Relaxed structures from a DFT study of a single Co adatom on Co(0001) with a quarter monolayer of I

They can include metastable forms and reference structures, such as a clean host or a free molecule. Learned potentials proposed many of the starting structures, and made any amorphous part.

A clean slab (Co64I4, net moment 116.5 μB), relaxed in r2SCAN+rVV10 with the first 32 atoms held:
68
Lattice="9.8556 0 0 4.9278 8.5352 0 0 0 23.5" pbc="T T F"
Co 0 0 2
Co 2.464 0 2
Co 4.928 0 2
Co 7.392 0 2
Co 1.232 2.134 2
Co 3.696 2.134 2
Co 6.16 2.134 2
Co 8.624 2.134 2
Co 2.464 4.268 2
Co 4.928 4.268 2
Co 7.392 4.268 2
Co 9.856 4.268 2
Co 3.696 6.401 2
Co 6.16 6.401 2
Co 8.624 6.401 2
Co 11.088 6.401 2
Co 2.464 1.423 4.003
Co 4.928 1.423 4.003
Co 7.392 1.423 4.003
Co 9.856 1.423 4.003
Co 3.696 3.556 4.003
Co 6.16 3.556 4.003
Co 8.624 3.556 4.003
Co 11.088 3.556 4.003
Co 4.928 5.69 4.003
Co 7.392 5.69 4.003
Co 9.856 5.69 4.003
Co 12.319 5.69 4.003
Co 6.16 7.824 4.003
Co 8.624 7.824 4.003
Co 11.088 7.824 4.003
Co 13.551 7.824 4.003
Co 0 0 6.071
Co 4.928 0 6.071
Co 3.698 2.135 6.072
Co 6.158 2.135 6.072
Co 8.626 2.135 6.072
Co 11.086 2.135 6.072
Co 2.464 4.268 6.071
Co 4.928 4.265 6.072
Co 7.392 4.268 6.071
Co 9.856 4.265 6.072
Co 6.162 6.403 6.072
Co 8.622 6.403 6.072
Co 11.09 6.403 6.072
Co 13.549 6.403 6.072
Co 7.392 8.533 6.072
Co 12.32 8.533 6.072
Co 2.464 1.423 7.962
Co 4.928 1.443 8.019
Co 7.392 1.423 7.962
Co 9.856 1.443 8.019
Co 3.713 3.546 8.019
Co 6.142 3.546 8.019
Co 8.641 3.546 8.019
Co 11.07 3.546 8.019
Co 4.928 5.69 7.962
Co 7.392 5.71 8.019
Co 9.856 5.69 7.962
Co 12.32 5.71 8.019
Co 6.177 7.814 8.019
Co 8.606 7.814 8.019
Co 11.105 7.814 8.019
Co 13.534 7.814 8.019
I 0 0 10.239
I 4.928 0 10.239
I 2.464 4.268 10.239
I 7.392 4.268 10.239

A clean slab (Co64I4, net moment 111.1 μB), relaxed in RPBE with the first 32 atoms held:
68
Lattice="10.0624 0 0 5.0312 8.7143 0 0 0 23.993" pbc="T T F"
Co 0 0 2.042
Co 2.516 0 2.042
Co 5.031 0 2.042
Co 7.547 0 2.042
Co 1.258 2.179 2.042
Co 3.773 2.179 2.042
Co 6.289 2.179 2.042
Co 8.805 2.179 2.042
Co 2.516 4.357 2.042
Co 5.031 4.357 2.042
Co 7.547 4.357 2.042
Co 10.062 4.357 2.042
Co 3.773 6.536 2.042
Co 6.289 6.536 2.042
Co 8.805 6.536 2.042
Co 11.32 6.536 2.042
Co 2.516 1.452 4.087
Co 5.031 1.452 4.087
Co 7.547 1.452 4.087
Co 10.062 1.452 4.087
Co 3.773 3.631 4.087
Co 6.289 3.631 4.087
Co 8.805 3.631 4.087
Co 11.32 3.631 4.087
Co 5.031 5.809 4.087
Co 7.547 5.809 4.087
Co 10.062 5.809 4.087
Co 12.578 5.809 4.087
Co 6.289 7.988 4.087
Co 8.805 7.988 4.087
Co 11.32 7.988 4.087
Co 13.836 7.988 4.087
Co 0 0 6.174
Co 5.031 0 6.174
Co 3.779 2.182 6.169
Co 6.284 2.182 6.169
Co 8.81 2.182 6.169
Co 11.315 2.182 6.169
Co 2.516 4.357 6.174
Co 5.031 4.351 6.169
Co 7.547 4.357 6.174
Co 10.062 4.351 6.169
Co 6.294 6.539 6.169
Co 8.799 6.539 6.169
Co 11.325 6.539 6.169
Co 13.831 6.539 6.169
Co 7.547 8.708 6.169
Co 12.578 8.708 6.169
Co 2.516 1.452 8.102
Co 7.547 1.452 8.102
Co 5.031 5.809 8.102
Co 10.062 5.809 8.102
Co 5.031 1.466 8.153
Co 10.062 1.466 8.153
Co 3.785 3.624 8.153
Co 6.277 3.624 8.153
Co 8.816 3.624 8.153
Co 11.309 3.624 8.153
Co 7.547 5.823 8.153
Co 12.578 5.823 8.153
Co 6.301 7.981 8.153
Co 8.793 7.981 8.153
Co 11.332 7.981 8.153
Co 13.824 7.981 8.153
I 0 0 10.405
I 5.031 0 10.405
I 2.516 4.357 10.405
I 7.547 4.357 10.405
